Relaxed surfaces of MoC (I41md)

Miller indices refer to the conventional cell with roughly a = 2.9 Å, c = 10.1 Å. A slab's termination, or an adsorbate's site, needn't be the most stable one. Unless it was free, the lattice is the bulk crystal's, which may come from another functional.

A (001) slab (6 C and 6 Mo atoms), relaxed in r2SCAN with the first 4 atoms held:
12
Lattice="2.8649 0 0 0 2.8649 0 0 0 28.011" pbc="T T F"
C 1.432 0 12.331
Mo 0 1.432 13.16
C 0 0 14.851
Mo 1.432 1.432 15.68
C 0 1.432 7.504
Mo 1.432 0 8.09
C 1.432 1.432 9.815
Mo 0 0 10.638
C 0 1.432 17.355
Mo 1.432 0 18.19
C 1.432 1.432 19.893
Mo 0 0 20.615

A (103) slab (14 C and 14 Mo atoms), relaxed in r2SCAN with the first 12 atoms held:
28
Lattice="2.8649 0 0 -1.4324 6.6238 0 0 0 28.7575" pbc="T T F"
Mo 0 4.82 11.65
Mo 1.432 1.044 12.195
C 1.432 3.26 12.202
C 1.432 6.107 12.747
Mo 0 2.962 13.83
C 1.432 1.401 14.382
Mo 0 5.809 14.375
C 1.432 4.248 14.927
Mo 0 1.103 16.01
Mo 0 3.95 16.556
C 0 6.166 16.562
C 1.432 2.39 17.107
Mo 1.432 1.845 7.366
C 0 0.338 7.845
Mo 1.432 4.802 7.924
C 0 3.185 8.287
Mo 1.432 0.082 9.494
Mo 1.432 2.899 10.001
C 1.432 5.118 10
C 0 1.364 10.571
Mo 1.432 5.846 18.211
Mo 0 2.078 18.723
C 0 4.275 18.776
C 1.432 0.518 19.215
Mo 1.432 3.929 20.453
C 0 2.401 20.788
Mo 0 0.202 20.857
C 0 5.447 21.254

A (112) slab (14 C and 14 Mo atoms), relaxed in r2SCAN with the first 12 atoms held:
28
Lattice="4.0516 0 0 0 5.4324 0 0 0 26.1673" pbc="T T F"
C 0 2.392 11.049
C 3.039 5.108 11.049
Mo 1.013 0.445 11.359
Mo 2.026 3.161 11.359
C 2.026 1.636 12.929
C 1.013 4.352 12.929
Mo 0 2.406 13.238
Mo 3.039 5.122 13.238
C 0 0.881 14.809
C 3.039 3.597 14.809
Mo 2.026 1.651 15.118
Mo 1.013 4.367 15.118
C 2.872 1.153 7.344
C 0.166 3.869 7.344
Mo 0.946 1.958 7.624
Mo 2.092 4.675 7.624
C 1.038 0.424 9.169
C 2.001 3.14 9.169
Mo 3.026 1.202 9.463
Mo 0.013 3.918 9.463
C 2.041 0.12 16.71
C 0.998 2.836 16.71
Mo 0.007 0.883 16.999
Mo 3.031 3.6 16.999
C 2.957 2.062 18.568
C 0.082 4.778 18.568
Mo 2.08 0.12 18.775
Mo 0.959 2.836 18.775

A (105) slab (14 C and 14 Mo atoms), relaxed in r2SCAN with the first 12 atoms held:
28
Lattice="2.8649 0 0 -1.4324 8.7581 0 0 0 25.0311" pbc="T T F"
Mo 1.432 4.07 10.588
C 0 2.421 10.734
Mo 0 7.863 11
C 1.432 6.214 11.146
Mo 1.432 1.727 12.236
C 0 0.078 12.382
Mo 0 5.52 12.649
C 1.432 3.871 12.795
Mo 0 8.142 13.885
C 1.432 6.493 14.031
Mo 0 3.177 14.298
C 1.432 1.528 14.443
Mo 1.432 8.738 7.43
C 0 7.329 7.585
Mo 1.432 3.66 7.757
C 0 2.105 7.867
Mo 1.432 6.404 8.909
C 0 4.731 8.988
Mo 1.432 1.474 9.398
C 1.432 8.587 9.525
Mo 0 5.785 15.497
C 1.432 4.151 15.622
Mo 0 0.819 16.002
C 0 7.919 16.113
Mo 0 3.459 17.108
C 1.432 2 17.157
Mo 1.432 7.049 17.529
C 0 5.605 17.608

A (001) slab (24 C and 24 Mo atoms), relaxed in r2SCAN with the first 24 atoms held:
48
Lattice="5.7298 0 0 -2.8649 5.7298 0 0 0 29.7016" pbc="T T F"
C 0 1.432 12.331
C 2.865 1.432 12.331
C 0 4.297 12.331
C 2.865 4.297 12.331
Mo 1.432 0 13.16
Mo 4.297 0 13.16
Mo -1.432 2.865 13.16
Mo 1.432 2.865 13.16
C 0 0 14.851
C 2.865 0 14.851
C 0 2.865 14.851
C 2.865 2.865 14.851
Mo 1.432 1.432 15.68
Mo 4.297 1.432 15.68
Mo -1.432 4.297 15.68
Mo 1.432 4.297 15.68
C 1.432 0 17.371
C 4.297 0 17.371
C -1.432 2.865 17.371
C 1.432 2.865 17.371
Mo 0 1.432 18.201
Mo 2.865 1.432 18.201
Mo 0 4.297 18.201
Mo 2.865 4.297 18.201
C 1.431 0 7.509
C 1.432 2.879 7.529
C 4.297 2.853 7.53
Mo 0.044 1.454 8.127
Mo 2.819 1.454 8.127
Mo -0.045 4.277 8.127
Mo 2.908 4.277 8.128
C 1.432 1.444 9.828
C 4.297 1.428 9.778
C -1.433 4.286 9.828
C 1.432 4.302 9.779
Mo 2.87 0 10.643
Mo 5.724 0 10.643
Mo -0.001 2.865 10.649
Mo 2.864 2.865 10.649
C 1.432 1.432 19.814
C 4.297 1.432 19.9
C -1.432 4.335 19.96
C 1.432 4.26 19.96
Mo 0.001 0.014 20.621
Mo 2.864 0.014 20.621
Mo 0.001 2.85 20.621
Mo 2.864 2.85 20.621
C 1.432 1.433 21.392
